Relaxed point defects in Zn2CdS3 (Cmc21)

Each is one defect in a periodic cell, named by the atoms that it adds and removes. Nearby atoms may have rearranged, and its site needn't be the most stable one. Unless it was free, the lattice is the bulk crystal's, which may come from another functional.

Li in place of one Zn atom (Cd12LiS36Zn23, charge +1), loosely relaxed in r2SCAN:
72
Lattice="-11.7711 0 0 -5.8856 10.1987 0 0 0 -12.7934" pbc="T T T"
Zn -3.895 5.585 -12.767
Cd -11.758 5.702 -12.77
Cd -5.704 8.948 -12.788
Zn -13.831 8.96 -12.768
Cd -5.899 2.341 -12.686
Zn -9.768 9.107 -12.731
Zn -2.474 2.491 -12.601
Li -9.501 2.761 -12.561
S -7.992 5.769 -10.467
S -13.9 9.133 -10.46
S -2.098 2.311 -10.399
S -3.819 5.692 -10.445
S -9.694 9.156 -10.42
S -9.67 2.389 -10.323
S -5.888 8.917 -10.271
S -5.928 2.089 -10.22
S -11.801 5.521 -10.243
Cd -11.699 1.16 -9.584
Zn -13.776 4.512 -9.554
Zn -9.779 4.548 -9.551
Cd -5.937 4.581 -9.56
Zn -15.671 7.877 -9.601
Zn -7.892 7.918 -9.595
Cd -11.792 7.977 -9.591
Zn -7.951 1.096 -9.55
Zn -3.908 1.095 -9.52
S -15.574 7.817 -7.273
S -7.989 7.881 -7.267
S -7.999 1.024 -7.228
S -3.817 1.082 -7.199
S -13.878 4.419 -7.231
S -9.694 4.524 -7.235
S -11.769 8.094 -7.058
S -11.774 1.278 -7.041
S -5.915 4.662 -7.03
Zn -9.776 2.335 -6.474
Cd -5.942 2.209 -6.351
Zn -1.992 2.268 -6.351
Cd -11.813 5.641 -6.403
Zn -7.896 5.729 -6.393
Zn -3.905 5.652 -6.409
Zn -13.793 9.047 -6.418
Cd -5.884 9.005 -6.428
Zn -9.777 9.096 -6.389
S -9.612 2.463 -4.146
S -3.797 5.658 -4.074
S -7.963 5.808 -4.067
S -13.883 9.086 -4.09
S -2.023 2.273 -3.984
S -9.677 9.145 -4.045
S -11.804 5.522 -3.865
S -5.848 8.882 -3.881
S -5.917 2.081 -3.78
Cd -11.596 1.147 -3.356
Zn -7.962 1.072 -3.345
Zn -3.88 1.103 -3.221
Zn -13.762 4.466 -3.217
Zn -9.763 4.614 -3.209
Cd -5.923 4.569 -3.23
Zn -15.643 7.824 -3.244
Cd -11.767 7.971 -3.217
Zn -7.866 7.956 -3.188
S -8.522 0.855 -1.003
S -10.626 1.026 -0.874
S -13.812 4.418 -0.854
S -9.672 4.71 -0.923
S -15.505 7.671 -0.909
S -3.907 1.079 -0.846
S -7.902 8.041 -0.845
S -5.947 4.699 -0.67
S -11.778 8.177 -0.67
Zn -7.916 5.855 -0.01

Li in place of one Zn atom (Cd24LiS72Zn47, charge -1), relaxed in r2SCAN:
144
Lattice="11.7711 6.7991 -6.3967 11.7711 -6.7991 6.3967 0 -13.5982 -6.3967" pbc="T T T"
S 11.771 -8.082 -10.246
Zn 9.778 -9.085 -9.59
Zn 13.777 -9.078 -9.599
Cd 11.806 -5.596 -9.625
S 3.809 -12.574 -7.275
S 19.714 -12.55 -7.252
S 15.546 -12.543 -7.254
S 13.868 -9.144 -7.25
S 7.981 -12.541 -7.246
S 9.671 -9.145 -7.248
S 15.563 -5.75 -7.229
S 7.983 -5.745 -7.248
S 9.67 -2.347 -7.249
S 13.867 -2.337 -7.223
S 11.767 -12.317 -7.054
S 11.767 -5.518 -7.05
S 11.767 1.279 -7.052
S 5.881 -8.918 -7.04
S 17.652 -8.919 -7.05
Cd 5.835 -11.401 -6.409
Cd 17.639 -11.38 -6.399
Li 1.999 -11.315 -6.389
Zn 9.762 -11.313 -6.389
Zn 13.763 -11.309 -6.39
Zn 21.535 -11.343 -6.408
Cd 11.769 -7.976 -6.412
Zn 3.85 -7.905 -6.411
Zn 7.876 -7.917 -6.391
Zn 15.654 -7.914 -6.384
Zn 19.661 -7.916 -6.395
Cd 5.892 -4.575 -6.398
Cd 17.656 -4.581 -6.405
Zn 9.771 -4.516 -6.391
Zn 13.769 -4.514 -6.393
Cd 11.766 -1.181 -6.401
Zn 7.887 -1.112 -6.389
Zn 15.656 -1.111 -6.384
Zn 9.768 2.289 -6.39
Zn 13.769 2.294 -6.395
Cd 11.767 5.652 -6.411
S 3.795 -14.657 -4.056
S 7.986 -14.656 -4.052
S 15.569 -14.648 -4.066
S 13.863 -11.262 -4.052
S 21.44 -11.261 -4.052
S 19.756 -7.854 -4.054
S 3.781 -7.849 -4.053
S 7.982 -1.056 -4.051
S 9.676 2.339 -4.051
S 13.871 2.341 -4.054
S 19.75 -14.662 -4.049
S 9.682 -11.258 -4.049
S 2.112 -11.249 -4.01
S 7.982 -7.861 -4.05
S 15.56 -7.865 -4.044
S 9.671 -4.456 -4.05
S 13.872 -4.459 -4.048
S 15.568 -1.056 -4.045
S 11.771 -14.887 -3.868
S 17.657 -11.479 -3.853
S 11.771 -8.083 -3.859
S 5.889 -4.679 -3.851
S 17.662 -4.683 -3.854
S 5.888 -11.488 -3.849
S 11.772 -1.28 -3.85
Zn 9.775 -15.892 -3.186
Zn 13.784 -15.879 -3.165
Cd 5.881 -15.813 -3.207
Cd 17.649 -15.822 -3.184
Zn 3.859 -12.475 -3.185
Zn 7.884 -12.484 -3.195
Zn 15.659 -12.489 -3.192
Zn 19.664 -12.488 -3.195
Cd 11.771 -12.436 -3.188
Zn 2.008 -9.12 -3.175
Zn 9.771 -9.09 -3.193
Zn 13.767 -9.094 -3.193
Zn 21.549 -9.096 -3.2
Cd 5.867 -9.026 -3.222
Cd 17.664 -9.021 -3.203
Zn 3.887 -5.694 -3.195
Zn 7.886 -5.693 -3.194
Zn 15.661 -5.692 -3.195
Zn 19.664 -5.688 -3.193
Cd 11.772 -5.62 -3.207
Zn 9.771 -2.287 -3.193
Zn 13.775 -2.289 -3.196
Cd 5.881 -2.215 -3.195
Cd 17.666 -2.22 -3.204
Zn 7.885 1.115 -3.185
Zn 15.659 1.114 -3.193
Cd 11.774 1.185 -3.203
S 13.879 -15.911 -0.874
S 7.983 -12.542 -0.851
S 15.569 -12.515 -0.854
S 9.673 -9.144 -0.854
S 13.862 -9.141 -0.858
S 7.99 -5.753 -0.856
S 3.788 -5.746 -0.852
S 15.555 -5.746 -0.86
S 19.754 -5.748 -0.854
S 21.437 -2.352 -0.852
S 2.096 -2.346 -0.851
S 9.675 -2.348 -0.859
S 13.868 -2.347 -0.86
S 9.669 -15.946 -0.85
S 5.883 -8.918 -0.662
S 17.659 -8.913 -0.658
S 11.771 -5.516 -0.663
S 5.901 -2.146 -0.651
S 17.651 -2.125 -0.663
S 11.727 -19.128 -0.649
S 11.767 -12.324 -0.646
Cd 11.807 -14.819 -0.012
Zn 9.774 -11.314 0.006
Zn 13.764 -11.312 0.004
Cd 11.769 -7.977 0.002
Zn 7.883 -7.918 0.004
Zn 15.652 -7.915 0.002
Cd 5.891 -4.598 -0.005
Cd 17.654 -4.586 -0.009
Zn 9.77 -4.514 0.011
Zn 13.771 -4.512 0.022
Cd 11.771 -1.184 -0.009
Zn 3.901 -1.094 -0.017
Zn 7.886 -1.111 0.004
Zn 15.654 -1.113 0.003
Zn 19.653 -1.117 0.006
S 9.677 -11.258 2.344
S 13.869 -11.259 2.345
S 7.991 -7.86 2.343
S 15.561 -7.868 2.33
S 9.679 -4.461 2.343
S 13.88 -4.457 2.343
S 11.775 -14.886 2.55
S 11.776 -8.078 2.54
S 5.887 -4.684 2.543
S 17.666 -4.68 2.528
Cd 11.774 -12.433 3.188
Zn 9.784 -9.089 3.21
Zn 13.773 -9.089 3.21
Zn 7.892 -5.688 3.203
Zn 15.672 -5.703 3.227
Cd 11.788 -5.608 3.246
